Relaxed structures from a DFT study of N2O adsorbed on Ru(0001) precovered with 1.9 (EtCp) per nm²

They can include metastable forms and reference structures, such as a clean host or a free molecule. Learned potentials proposed many of the starting structures, and made any amorphous part.

A slab (C21H27N2ORu100), relaxed in rev-vdW-DF2 with the first 50 atoms held:
151
Lattice="13.5531 0 0 -6.7765 11.7373 0 0 0 25" pbc="T T F"
Ru 0 1.565 6
Ru 2.711 1.565 6
Ru 5.421 1.565 6
Ru 8.132 1.565 6
Ru 10.842 1.565 6
Ru -1.355 3.912 6
Ru 1.355 3.912 6
Ru 4.066 3.912 6
Ru 6.777 3.912 6
Ru 9.487 3.912 6
Ru -2.711 6.26 6
Ru 0 6.26 6
Ru 2.711 6.26 6
Ru 5.421 6.26 6
Ru 8.132 6.26 6
Ru -4.066 8.607 6
Ru -1.355 8.607 6
Ru 1.355 8.607 6
Ru 4.066 8.607 6
Ru 6.776 8.607 6
Ru -5.421 10.955 6
Ru -2.711 10.955 6
Ru 0 10.955 6
Ru 2.711 10.955 6
Ru 5.421 10.955 6
Ru 1.355 0.782 8.138
Ru 4.066 0.782 8.138
Ru 6.777 0.782 8.138
Ru 9.487 0.782 8.138
Ru 12.198 0.782 8.138
Ru 0 3.13 8.138
Ru 2.711 3.13 8.138
Ru 5.421 3.13 8.138
Ru 8.132 3.13 8.138
Ru 10.843 3.13 8.138
Ru -1.355 5.477 8.138
Ru 1.355 5.477 8.138
Ru 4.066 5.477 8.138
Ru 6.777 5.477 8.138
Ru 9.487 5.477 8.138
Ru -2.711 7.825 8.138
Ru 0 7.825 8.138
Ru 2.711 7.825 8.138
Ru 5.421 7.825 8.138
Ru 8.132 7.825 8.138
Ru -4.066 10.172 8.138
Ru -1.355 10.172 8.138
Ru 1.355 10.172 8.138
Ru 4.066 10.172 8.138
Ru 6.777 10.172 8.138
Ru 8.134 1.549 10.236
Ru -0.006 1.566 10.275
Ru 2.71 1.562 10.271
Ru 5.419 1.566 10.293
Ru 10.831 1.554 10.31
Ru -1.342 3.913 10.275
Ru 1.355 3.907 10.275
Ru 4.069 3.904 10.293
Ru 6.77 3.921 10.273
Ru 9.504 3.917 10.269
Ru -2.697 6.26 10.254
Ru -0.003 6.255 10.281
Ru 2.712 6.263 10.254
Ru 5.414 6.264 10.28
Ru 8.132 6.268 10.274
Ru -4.067 8.609 10.266
Ru -1.359 8.602 10.281
Ru 1.363 8.594 10.276
Ru 4.062 8.612 10.26
Ru 6.777 8.614 10.29
Ru 0.001 10.939 10.262
Ru -5.421 10.959 10.255
Ru -2.709 10.951 10.251
Ru 2.719 10.969 10.292
Ru 5.421 10.959 10.274
Ru 6.739 0.728 12.33
Ru 12.177 0.764 12.338
Ru 0.034 3.145 12.325
Ru 2.706 3.118 12.325
Ru 8.137 3.167 12.315
Ru 1.357 5.452 12.326
Ru 6.778 5.505 12.315
Ru 9.475 5.477 12.317
Ru 0.016 7.841 12.314
Ru 8.125 7.856 12.321
Ru 1.356 10.131 12.322
Ru -1.311 10.161 12.324
Ru 4.081 10.22 12.332
Ru 6.773 10.182 12.323
Ru 1.329 0.799 12.411
Ru 4.086 0.78 12.425
Ru 9.501 0.778 12.432
Ru 5.485 3.112 12.396
Ru 10.892 3.114 12.352
Ru -1.324 5.49 12.401
Ru 4.077 5.457 12.393
Ru -2.695 7.812 12.39
Ru 2.717 7.823 12.369
Ru 5.444 7.84 12.426
Ru -4.069 10.188 12.352
N 7.955 1.583 13.659
H 10.817 2.73 14.25
N 7.62 2.726 14.342
O 6.236 2.913 14.359
C 3.234 6.176 14.442
C -3.749 7.051 14.437
C 1.935 1.191 14.511
C 3.412 1.235 14.528
C 9.576 5.609 14.463
C 4.626 5.798 14.492
C 5.412 7.052 14.514
C -2.331 7.305 14.514
C 3.094 7.646 14.5
C 4.485 8.154 14.497
C -4.025 10.701 14.456
C -5.232 11.543 14.472
C -2.869 11.623 14.538
C -2.674 4.967 14.551
C -1.654 5.986 14.553
H 1.455 10.106 14.578
H 9.036 7.768 14.744
H -1.138 10.326 14.718
H 2.43 5.522 14.799
H -6.197 11.178 14.831
H 3.987 2.066 14.943
H 4.997 4.866 14.924
H 8.685 5.146 14.894
H 4.737 9.145 14.882
H 1.324 1.974 14.957
H -0.354 3.451 14.95
C 11.033 3.554 15.027
H -0.693 5.849 15.05
H 6.401 7.113 14.971
H -1.905 8.184 15.001
H -4.012 9.775 15.039
H 5.928 0.286 15.123
C -1.589 11.215 15.221
H 1.091 7.743 15.258
C 2.072 8.207 15.478
C 1.922 9.72 15.513
H 2.884 10.243 15.624
C -1.175 3.219 15.654
H 10.198 3.339 15.719
H -1.119 2.147 15.897
H 1.266 10.033 16.339
H 2.359 7.859 16.492
H -1.013 3.799 16.575
C -1.821 10.885 16.704
H -2.51 10.038 16.832
H 4.525 0.016 17.225
H -0.872 10.629 17.198

A slab (C21H27N2ORu100), relaxed in rev-vdW-DF2 with the first 50 atoms held:
151
Lattice="13.5531 0 0 -6.7765 11.7373 0 0 0 25" pbc="T T F"
Ru 0 1.565 6
Ru 2.711 1.565 6
Ru 5.421 1.565 6
Ru 8.132 1.565 6
Ru 10.842 1.565 6
Ru -1.355 3.912 6
Ru 1.355 3.912 6
Ru 4.066 3.912 6
Ru 6.777 3.912 6
Ru 9.487 3.912 6
Ru -2.711 6.26 6
Ru 0 6.26 6
Ru 2.711 6.26 6
Ru 5.421 6.26 6
Ru 8.132 6.26 6
Ru -4.066 8.607 6
Ru -1.355 8.607 6
Ru 1.355 8.607 6
Ru 4.066 8.607 6
Ru 6.776 8.607 6
Ru -5.421 10.955 6
Ru -2.711 10.955 6
Ru 0 10.955 6
Ru 2.711 10.955 6
Ru 5.421 10.955 6
Ru 1.355 0.782 8.138
Ru 4.066 0.782 8.138
Ru 6.777 0.782 8.138
Ru 9.487 0.782 8.138
Ru 12.198 0.782 8.138
Ru 0 3.13 8.138
Ru 2.711 3.13 8.138
Ru 5.421 3.13 8.138
Ru 8.132 3.13 8.138
Ru 10.843 3.13 8.138
Ru -1.355 5.477 8.138
Ru 1.355 5.477 8.138
Ru 4.066 5.477 8.138
Ru 6.777 5.477 8.138
Ru 9.487 5.477 8.138
Ru -2.711 7.825 8.138
Ru 0 7.825 8.138
Ru 2.711 7.825 8.138
Ru 5.421 7.825 8.138
Ru 8.132 7.825 8.138
Ru -4.066 10.172 8.138
Ru -1.355 10.172 8.138
Ru 1.355 10.172 8.138
Ru 4.066 10.172 8.138
Ru 6.777 10.172 8.138
Ru 8.134 1.549 10.236
Ru -0.006 1.566 10.275
Ru 2.709 1.562 10.27
Ru 5.419 1.566 10.293
Ru 10.831 1.554 10.31
Ru -1.342 3.913 10.276
Ru 1.355 3.908 10.276
Ru 4.069 3.904 10.293
Ru 6.77 3.921 10.273
Ru 9.504 3.917 10.269
Ru -2.697 6.261 10.254
Ru -0.002 6.254 10.282
Ru 2.713 6.264 10.256
Ru 5.414 6.264 10.28
Ru 8.133 6.268 10.275
Ru -4.067 8.61 10.267
Ru -1.359 8.602 10.281
Ru 1.363 8.594 10.276
Ru 4.062 8.613 10.258
Ru 6.777 8.614 10.29
Ru 0 10.939 10.262
Ru -5.421 10.958 10.254
Ru -2.709 10.951 10.252
Ru 2.719 10.969 10.292
Ru 5.421 10.96 10.273
Ru 6.74 0.726 12.33
Ru 12.177 0.764 12.338
Ru 0.034 3.145 12.325
Ru 2.707 3.116 12.326
Ru 8.138 3.167 12.314
Ru 1.357 5.452 12.326
Ru 6.778 5.504 12.315
Ru 9.476 5.477 12.318
Ru 0.016 7.843 12.314
Ru 8.126 7.856 12.321
Ru 1.354 10.131 12.322
Ru -1.311 10.163 12.323
Ru 4.081 10.221 12.333
Ru 6.772 10.182 12.324
Ru 1.329 0.798 12.406
Ru 4.087 0.78 12.427
Ru 9.502 0.777 12.433
Ru 5.486 3.112 12.396
Ru 10.892 3.114 12.352
Ru -1.324 5.491 12.402
Ru 4.077 5.456 12.397
Ru -2.695 7.813 12.39
Ru 2.717 7.822 12.368
Ru 5.442 7.839 12.419
Ru -4.066 10.189 12.355
N 7.956 1.584 13.658
N 7.621 2.727 14.342
H 10.818 2.736 14.25
O 6.236 2.912 14.359
C -3.748 7.061 14.437
C 1.912 1.175 14.507
C 3.387 1.258 14.522
C 9.574 5.619 14.463
C 4.655 5.806 14.495
C 3.253 6.139 14.45
C 5.405 7.082 14.511
C -2.33 7.312 14.514
C 3.071 7.607 14.501
C 4.444 8.155 14.491
C -3.989 10.707 14.458
C -5.216 11.516 14.468
C -2.856 11.659 14.54
C -2.679 4.974 14.552
C -1.656 5.992 14.553
H 1.476 10.073 14.595
H 9.039 7.78 14.746
H 2.471 5.465 14.816
H -1.124 10.383 14.789
H -6.175 11.125 14.82
H 3.939 2.105 14.937
H 5.057 4.882 14.919
H 8.681 5.159 14.895
H 4.668 9.156 14.864
H 1.28 1.939 14.957
H -0.359 3.461 14.965
C 11.027 3.561 15.029
H 6.389 7.175 14.974
H -1.902 8.191 14.999
H -3.952 9.781 15.042
H 5.937 0.359 15.121
H -0.696 5.851 15.052
H 1.051 7.689 15.216
C -1.578 11.29 15.25
C 2.027 8.143 15.47
C 1.881 9.655 15.545
C -1.185 3.228 15.664
H 10.188 3.345 15.715
H 2.835 10.168 15.734
H -1.129 2.157 15.909
H 1.175 9.942 16.339
H 2.29 7.766 16.481
H -1.029 3.809 16.585
C -1.821 11.035 16.746
H -2.516 10.197 16.91
H 4.524 0.192 17.22
H -0.877 10.8 17.259

A slab (C21H27N2ORu100), relaxed in rev-vdW-DF2 with the first 50 atoms held:
151
Lattice="13.5531 0 0 -6.7765 11.7373 0 0 0 25" pbc="T T F"
Ru 0 1.565 6
Ru 2.711 1.565 6
Ru 5.421 1.565 6
Ru 8.132 1.565 6
Ru 10.842 1.565 6
Ru -1.355 3.912 6
Ru 1.355 3.912 6
Ru 4.066 3.912 6
Ru 6.777 3.912 6
Ru 9.487 3.912 6
Ru -2.711 6.26 6
Ru 0 6.26 6
Ru 2.711 6.26 6
Ru 5.421 6.26 6
Ru 8.132 6.26 6
Ru -4.066 8.607 6
Ru -1.355 8.607 6
Ru 1.355 8.607 6
Ru 4.066 8.607 6
Ru 6.776 8.607 6
Ru -5.421 10.955 6
Ru -2.711 10.955 6
Ru 0 10.955 6
Ru 2.711 10.955 6
Ru 5.421 10.955 6
Ru 1.355 0.782 8.138
Ru 4.066 0.782 8.138
Ru 6.777 0.782 8.138
Ru 9.487 0.782 8.138
Ru 12.198 0.782 8.138
Ru 0 3.13 8.138
Ru 2.711 3.13 8.138
Ru 5.421 3.13 8.138
Ru 8.132 3.13 8.138
Ru 10.843 3.13 8.138
Ru -1.355 5.477 8.138
Ru 1.355 5.477 8.138
Ru 4.066 5.477 8.138
Ru 6.777 5.477 8.138
Ru 9.487 5.477 8.138
Ru -2.711 7.825 8.138
Ru 0 7.825 8.138
Ru 2.711 7.825 8.138
Ru 5.421 7.825 8.138
Ru 8.132 7.825 8.138
Ru -4.066 10.172 8.138
Ru -1.355 10.172 8.138
Ru 1.355 10.172 8.138
Ru 4.066 10.172 8.138
Ru 6.777 10.172 8.138
Ru -0.009 6.272 10.245
Ru 1.34 8.616 10.249
Ru -0.005 1.558 10.276
Ru 2.717 1.568 10.267
Ru 5.417 1.567 10.271
Ru 8.135 1.566 10.268
Ru 10.849 1.558 10.251
Ru -1.349 3.911 10.29
Ru 1.357 3.908 10.267
Ru 4.056 3.924 10.308
Ru 6.78 3.912 10.278
Ru 9.481 3.903 10.289
Ru -2.71 6.269 10.29
Ru 2.698 6.255 10.275
Ru 5.427 6.254 10.271
Ru 8.13 6.258 10.255
Ru -4.057 8.606 10.266
Ru -1.356 8.601 10.274
Ru 4.056 8.606 10.269
Ru 6.787 8.614 10.255
Ru 2.724 10.944 10.284
Ru -5.414 10.951 10.287
Ru -2.708 10.961 10.267
Ru 0.004 10.97 10.287
Ru 5.4 10.952 10.285
Ru 12.183 0.748 12.321
Ru 1.361 0.763 12.335
Ru 4.074 0.787 12.323
Ru 10.852 3.137 12.313
Ru 5.407 3.15 12.338
Ru -1.367 5.484 12.32
Ru 6.81 5.478 12.325
Ru 9.497 5.454 12.313
Ru 0.043 7.828 12.317
Ru 5.485 7.823 12.339
Ru 1.361 10.135 12.311
Ru -1.32 10.169 12.33
Ru 6.769 10.188 12.306
Ru 6.771 0.779 12.357
Ru 9.503 0.779 12.419
Ru -0.029 3.1 12.371
Ru 2.722 3.145 12.377
Ru 8.141 3.131 12.411
Ru 1.309 5.461 12.416
Ru 4.104 5.538 12.382
Ru -2.701 7.813 12.42
Ru 2.646 7.801 12.358
Ru 8.153 7.809 12.399
Ru 4.099 10.139 12.419
Ru -4.045 10.182 12.35
N 3.959 7.272 13.762
H 1.473 0.489 14.281
H 5.216 3.153 14.366
N 4.787 8.116 14.386
O 4.32 9.43 14.363
H -1.128 10.206 14.405
C 8.634 0.43 14.491
C 7.23 0.892 14.478
C 9.49 1.583 14.536
C -0.064 3.505 14.529
C 2.295 3.53 14.498
C 0.376 4.907 14.497
C 1.812 4.932 14.507
C 8.781 7.49 14.525
C 8.295 8.842 14.466
C -4.101 9.754 14.468
C 7.264 2.357 14.564
C 1.109 2.675 14.553
C 8.633 2.787 14.567
C -3.295 7.543 14.577
C -2.897 8.918 14.573
H 6.773 5.156 14.721
H -0.226 7.869 14.781
H 7.299 9.131 14.814
H 12.602 0.714 14.941
H -0.246 5.717 14.878
H 2.404 5.751 14.918
H 2.159 11.183 14.86
H 6.464 0.351 15.04
H 10.493 1.571 14.963
H -1.024 3.206 14.951
H 8.966 3.729 15.003
H -2.699 6.739 15.011
H 8.212 6.674 14.967
H -4.132 10.687 15.038
C 1.152 1.26 15.058
C 6.087 3.131 15.095
H 3.178 3.245 15.076
C -1.625 9.496 15.134
C 6.363 4.551 15.557
C -0.579 8.506 15.617
C -0.134 0.741 15.687
H 1.998 1.188 15.768
H 5.651 2.537 15.923
H 5.441 5.052 15.883
H 0.305 9.028 16.011
H -1.912 10.178 15.959
H 6.771 11.448 16.047
H 7.091 4.573 16.382
H -0.981 7.853 16.407
H -0.448 1.371 16.534

A slab (C21H27N2ORu100), relaxed in rev-vdW-DF2 with the first 50 atoms held:
151
Lattice="13.5531 0 0 -6.7765 11.7373 0 0 0 25" pbc="T T F"
Ru 0 1.565 6
Ru 2.711 1.565 6
Ru 5.421 1.565 6
Ru 8.132 1.565 6
Ru 10.842 1.565 6
Ru -1.355 3.912 6
Ru 1.355 3.912 6
Ru 4.066 3.912 6
Ru 6.777 3.912 6
Ru 9.487 3.912 6
Ru -2.711 6.26 6
Ru 0 6.26 6
Ru 2.711 6.26 6
Ru 5.421 6.26 6
Ru 8.132 6.26 6
Ru -4.066 8.607 6
Ru -1.355 8.607 6
Ru 1.355 8.607 6
Ru 4.066 8.607 6
Ru 6.776 8.607 6
Ru -5.421 10.955 6
Ru -2.711 10.955 6
Ru 0 10.955 6
Ru 2.711 10.955 6
Ru 5.421 10.955 6
Ru 1.355 0.782 8.138
Ru 4.066 0.782 8.138
Ru 6.777 0.782 8.138
Ru 9.487 0.782 8.138
Ru 12.198 0.782 8.138
Ru 0 3.13 8.138
Ru 2.711 3.13 8.138
Ru 5.421 3.13 8.138
Ru 8.132 3.13 8.138
Ru 10.843 3.13 8.138
Ru -1.355 5.477 8.138
Ru 1.355 5.477 8.138
Ru 4.066 5.477 8.138
Ru 6.777 5.477 8.138
Ru 9.487 5.477 8.138
Ru -2.711 7.825 8.138
Ru 0 7.825 8.138
Ru 2.711 7.825 8.138
Ru 5.421 7.825 8.138
Ru 8.132 7.825 8.138
Ru -4.066 10.172 8.138
Ru -1.355 10.172 8.138
Ru 1.355 10.172 8.138
Ru 4.066 10.172 8.138
Ru 6.777 10.172 8.138
Ru 8.133 1.548 10.235
Ru 4.062 8.618 10.247
Ru -2.71 10.946 10.242
Ru -0.002 1.561 10.281
Ru 2.704 1.561 10.274
Ru 5.42 1.568 10.288
Ru 10.832 1.554 10.313
Ru -1.342 3.911 10.277
Ru 1.355 3.907 10.278
Ru 4.069 3.906 10.294
Ru 6.769 3.919 10.27
Ru 9.504 3.916 10.269
Ru -2.697 6.258 10.254
Ru -0.003 6.253 10.282
Ru 2.714 6.268 10.267
Ru 5.413 6.265 10.276
Ru 8.133 6.267 10.275
Ru -4.069 8.608 10.267
Ru -1.359 8.601 10.282
Ru 1.364 8.592 10.281
Ru 6.779 8.609 10.289
Ru -0.002 10.936 10.261
Ru -5.42 10.962 10.262
Ru 2.716 10.969 10.289
Ru 5.415 10.962 10.272
Ru 6.738 0.724 12.334
Ru 12.176 0.767 12.336
Ru 0.034 3.139 12.33
Ru 2.7 3.119 12.324
Ru 8.135 3.163 12.312
Ru 1.355 5.448 12.322
Ru 6.775 5.499 12.313
Ru 9.472 5.473 12.318
Ru 0.009 7.848 12.317
Ru 8.127 7.841 12.321
Ru 1.344 10.134 12.324
Ru -4.062 10.184 12.347
Ru -1.314 10.17 12.322
Ru 4.059 10.223 12.332
Ru 6.763 10.171 12.322
Ru 1.339 0.79 12.436
Ru 4.083 0.786 12.396
Ru 9.498 0.771 12.438
Ru 5.486 3.11 12.394
Ru 10.89 3.111 12.355
Ru -1.324 5.488 12.405
Ru 4.069 5.452 12.415
Ru -2.696 7.809 12.387
Ru 2.719 7.822 12.381
Ru 5.428 7.83 12.38
N 7.95 1.58 13.662
N 7.62 2.725 14.34
H 10.843 2.726 14.259
O 6.236 2.918 14.355
C -3.778 7.046 14.428
C 3.497 1.182 14.509
C 9.551 5.604 14.464
C 4.738 5.886 14.502
C 3.305 6.009 14.494
C -2.36 7.306 14.509
C 5.308 7.252 14.484
C 2.921 7.442 14.516
C 4.188 8.174 14.456
H 6.678 10.152 14.534
C -3.995 10.657 14.459
C -5.188 11.522 14.547
C -2.828 11.555 14.463
C 2.019 1.154 14.556
C -2.7 4.965 14.555
C -1.68 5.987 14.553
H 9.002 7.76 14.732
H 1.569 9.953 14.731
H 4.272 9.215 14.782
H -1.841 11.243 14.814
H 4.103 1.992 14.918
H 5.273 5.02 14.903
H 8.657 5.141 14.889
H 2.641 5.24 14.899
H 1.43 1.957 15
H -0.371 3.437 15.012
C 11.013 3.555 15.041
H 0.82 7.516 14.964
H 6.245 7.496 14.991
H -1.938 8.187 14.997
H -3.958 9.728 15.035
H 13.075 0.067 15.053
H -0.725 5.849 15.061
C 7.071 11.022 15.131
C 1.767 7.88 15.408
C -1.209 3.246 15.709
H 10.161 3.331 15.707
C 1.658 9.376 15.675
H -1.165 2.189 16.009
H 2.536 9.767 16.211
H 0.765 9.601 16.276
H 1.871 7.353 16.379
H -1.063 3.869 16.605
C 7.212 10.548 16.585
H 7.912 9.703 16.67
H 6.238 10.223 16.981
H -5.964 11.364 17.22

A slab (C21H27N2ORu100), relaxed in rev-vdW-DF2 with the first 50 atoms held:
151
Lattice="13.5531 0 0 -6.7765 11.7373 0 0 0 25" pbc="T T F"
Ru 0 1.565 6
Ru 2.711 1.565 6
Ru 5.421 1.565 6
Ru 8.132 1.565 6
Ru 10.842 1.565 6
Ru -1.355 3.912 6
Ru 1.355 3.912 6
Ru 4.066 3.912 6
Ru 6.777 3.912 6
Ru 9.487 3.912 6
Ru -2.711 6.26 6
Ru 0 6.26 6
Ru 2.711 6.26 6
Ru 5.421 6.26 6
Ru 8.132 6.26 6
Ru -4.066 8.607 6
Ru -1.355 8.607 6
Ru 1.355 8.607 6
Ru 4.066 8.607 6
Ru 6.776 8.607 6
Ru -5.421 10.955 6
Ru -2.711 10.955 6
Ru 0 10.955 6
Ru 2.711 10.955 6
Ru 5.421 10.955 6
Ru 1.355 0.782 8.138
Ru 4.066 0.782 8.138
Ru 6.777 0.782 8.138
Ru 9.487 0.782 8.138
Ru 12.198 0.782 8.138
Ru 0 3.13 8.138
Ru 2.711 3.13 8.138
Ru 5.421 3.13 8.138
Ru 8.132 3.13 8.138
Ru 10.843 3.13 8.138
Ru -1.355 5.477 8.138
Ru 1.355 5.477 8.138
Ru 4.066 5.477 8.138
Ru 6.777 5.477 8.138
Ru 9.487 5.477 8.138
Ru -2.711 7.825 8.138
Ru 0 7.825 8.138
Ru 2.711 7.825 8.138
Ru 5.421 7.825 8.138
Ru 8.132 7.825 8.138
Ru -4.066 10.172 8.138
Ru -1.355 10.172 8.138
Ru 1.355 10.172 8.138
Ru 4.066 10.172 8.138
Ru 6.777 10.172 8.138
Ru 10.845 1.571 10.245
Ru 0.003 1.56 10.282
Ru 2.719 1.564 10.275
Ru 5.419 1.556 10.269
Ru 8.129 1.563 10.272
Ru -1.349 3.918 10.275
Ru 1.361 3.913 10.277
Ru 4.061 3.908 10.258
Ru 6.77 3.916 10.263
Ru 9.484 3.917 10.268
Ru -2.713 6.268 10.279
Ru 0.002 6.258 10.26
Ru 2.706 6.254 10.282
Ru 5.434 6.256 10.279
Ru 8.126 6.261 10.271
Ru -4.068 8.608 10.284
Ru -1.369 8.607 10.263
Ru 1.352 8.604 10.278
Ru 4.071 8.607 10.291
Ru 6.774 8.604 10.272
Ru -0.002 10.949 10.279
Ru -5.423 10.95 10.274
Ru -2.715 10.956 10.28
Ru 2.715 10.953 10.277
Ru 5.423 10.958 10.261
Ru 6.742 0.738 12.322
Ru 1.384 0.786 12.338
Ru 4.042 0.759 12.34
Ru 0.028 3.105 12.32
Ru 2.712 3.113 12.327
Ru 8.134 3.137 12.33
Ru 10.85 3.134 12.321
Ru 4.052 5.479 12.31
Ru 9.497 5.494 12.33
Ru 2.743 7.812 12.315
Ru 5.426 7.811 12.331
Ru -2.749 7.859 12.337
Ru 8.127 7.856 12.335
Ru 6.798 10.142 12.327
Ru -4.056 10.164 12.335
Ru -1.364 10.196 12.335
Ru 1.33 10.18 12.323
Ru 9.475 0.771 12.376
Ru 12.213 0.788 12.368
Ru 5.403 3.124 12.402
Ru -1.357 5.454 12.355
Ru 6.769 5.48 12.438
Ru 0.014 7.837 12.371
Ru 4.07 10.142 12.44
Ru 1.36 5.474 12.459
C 10.65 1.165 14.373
C 6.459 2.71 14.441
C 7.794 3.324 14.443
C -1.063 6.897 14.425
C 9.554 0.218 14.471
C 11.945 0.463 14.486
C 5.465 3.747 14.53
C -0.979 5.445 14.48
H 9.555 5.736 14.469
C 0.273 7.46 14.494
C 3.385 10.607 14.525
C 4.816 10.758 14.508
H 1.339 0.608 14.63
C 7.59 4.78 14.573
C 6.183 5.04 14.588
C 0.457 5.115 14.555
C 1.226 6.326 14.59
H 10.569 2.204 14.717
H -1.957 7.46 14.72
H 6.279 1.686 14.779
H 7.828 7.614 14.793
H 3.116 7.313 14.928
H 5.494 10.007 14.919
H 8.611 0.447 14.972
H 8.605 2.855 15.009
H 4.484 3.595 14.983
H 0.821 4.169 14.964
H -1.734 4.84 14.987
H 5.738 5.939 15.016
H 0.462 8.412 14.997
H 2.876 9.755 14.98
H 3.144 5.567 15.168
C 8.675 5.638 15.172
H -0.523 2.113 15.311
C 2.529 6.467 15.34
C 12.927 1.029 15.499
C 0.753 0.39 15.55
C 8.26 7.028 15.629
H -6.068 11.031 15.648
N 4.264 0.4 15.828
N -2.434 11.008 15.928
H 9.104 5.075 16.025
H 9.121 7.592 16.014
O -2.353 9.823 15.991
H 1.34 0.79 16.392
H 7.498 6.97 16.422
H 12.456 0.931 16.5
C 2.309 6.675 16.845
H 1.721 7.585 17.04
H 1.765 5.824 17.282
H 3.271 6.774 17.369

A slab (C21H27N2ORu100), relaxed in rev-vdW-DF2 with the first 50 atoms held:
151
Lattice="13.5531 0 0 -6.7765 11.7373 0 0 0 25" pbc="T T F"
Ru 0 1.565 6
Ru 2.711 1.565 6
Ru 5.421 1.565 6
Ru 8.132 1.565 6
Ru 10.842 1.565 6
Ru -1.355 3.912 6
Ru 1.355 3.912 6
Ru 4.066 3.912 6
Ru 6.777 3.912 6
Ru 9.487 3.912 6
Ru -2.711 6.26 6
Ru 0 6.26 6
Ru 2.711 6.26 6
Ru 5.421 6.26 6
Ru 8.132 6.26 6
Ru -4.066 8.607 6
Ru -1.355 8.607 6
Ru 1.355 8.607 6
Ru 4.066 8.607 6
Ru 6.776 8.607 6
Ru -5.421 10.955 6
Ru -2.711 10.955 6
Ru 0 10.955 6
Ru 2.711 10.955 6
Ru 5.421 10.955 6
Ru 1.355 0.782 8.138
Ru 4.066 0.782 8.138
Ru 6.777 0.782 8.138
Ru 9.487 0.782 8.138
Ru 12.198 0.782 8.138
Ru 0 3.13 8.138
Ru 2.711 3.13 8.138
Ru 5.421 3.13 8.138
Ru 8.132 3.13 8.138
Ru 10.843 3.13 8.138
Ru -1.355 5.477 8.138
Ru 1.355 5.477 8.138
Ru 4.066 5.477 8.138
Ru 6.777 5.477 8.138
Ru 9.487 5.477 8.138
Ru -2.711 7.825 8.138
Ru 0 7.825 8.138
Ru 2.711 7.825 8.138
Ru 5.421 7.825 8.138
Ru 8.132 7.825 8.138
Ru -4.066 10.172 8.138
Ru -1.355 10.172 8.138
Ru 1.355 10.172 8.138
Ru 4.066 10.172 8.138
Ru 6.777 10.172 8.138
Ru -0.001 1.568 10.275
Ru 2.713 1.561 10.269
Ru 5.426 1.561 10.283
Ru 8.135 1.562 10.278
Ru 10.842 1.565 10.285
Ru -1.353 3.914 10.275
Ru 1.353 3.912 10.273
Ru 4.064 3.908 10.278
Ru 6.777 3.914 10.274
Ru 9.494 3.908 10.269
Ru -2.702 6.255 10.259
Ru -0.006 6.253 10.284
Ru 2.704 6.263 10.255
Ru 5.417 6.261 10.276
Ru 8.128 6.263 10.277
Ru -4.069 8.608 10.268
Ru -1.357 8.605 10.282
Ru 1.356 8.608 10.276
Ru 4.061 8.608 10.258
Ru 6.774 8.612 10.293
Ru -5.425 10.961 10.254
Ru -2.707 10.958 10.253
Ru 0.002 10.965 10.278
Ru 2.718 10.958 10.274
Ru 5.422 10.958 10.273
Ru 6.822 0.798 12.337
Ru 9.489 0.781 12.338
Ru 12.18 0.777 12.33
Ru 0.014 3.144 12.326
Ru 2.704 3.127 12.32
Ru 5.462 3.126 12.32
Ru 8.113 3.109 12.33
Ru 10.854 3.083 12.345
Ru 1.351 5.455 12.333
Ru 6.778 5.455 12.324
Ru 9.471 5.46 12.334
Ru 0.02 7.841 12.315
Ru 8.124 7.855 12.324
Ru -1.317 10.165 12.321
Ru 1.347 10.194 12.331
Ru 4.091 10.207 12.326
Ru 6.775 10.18 12.326
Ru 1.34 0.804 12.408
Ru 4.105 0.799 12.44
Ru -1.341 5.49 12.433
Ru 4.072 5.455 12.395
Ru -2.696 7.822 12.379
Ru 2.706 7.834 12.367
Ru 5.445 7.829 12.431
Ru -4.064 10.193 12.351
C 3.201 6.214 14.438
C -3.731 7.085 14.426
C -3.949 10.721 14.448
C 1.95 1.19 14.507
C 3.425 1.274 14.522
H 10.871 2.875 14.46
C 9.675 5.632 14.469
C 4.579 5.796 14.503
C 5.405 7.023 14.521
C -2.33 7.42 14.511
C 3.105 7.688 14.496
C 4.514 8.153 14.497
C -5.175 11.532 14.469
C -2.812 11.675 14.525
C -2.535 5.066 14.592
C -1.585 6.141 14.581
H 1.544 10.201 14.618
H 9.014 7.765 14.723
H -0.202 3.51 14.795
H 2.376 5.586 14.793
H -1.049 10.426 14.753
H -6.131 11.141 14.829
H 4.793 9.136 14.885
H 1.319 1.952 14.961
H 3.956 2.121 14.964
H 4.902 4.863 14.967
H 8.82 5.153 14.952
H -0.601 6.068 15.046
H 6.4 7.052 14.969
H -1.956 8.33 14.982
H -3.912 9.796 15.033
H 5.974 0.391 15.126
C 11.22 3.689 15.163
C -1.532 11.306 15.236
H 1.111 7.839 15.274
C 2.108 8.269 15.488
C 2.007 9.786 15.542
C -0.924 3.362 15.626
H 2.989 10.273 15.645
H -0.856 2.315 15.956
H 10.508 3.576 16.003
H 1.377 10.11 16.385
H -0.613 4.014 16.457
H 2.396 7.903 16.495
C -1.775 10.998 16.722
H -2.416 10.112 16.846
H 4.498 0.107 17.214
H -0.826 10.805 17.244
O 7.505 1.405 18.886
N 6.433 1.919 18.92
N 5.407 2.405 18.948
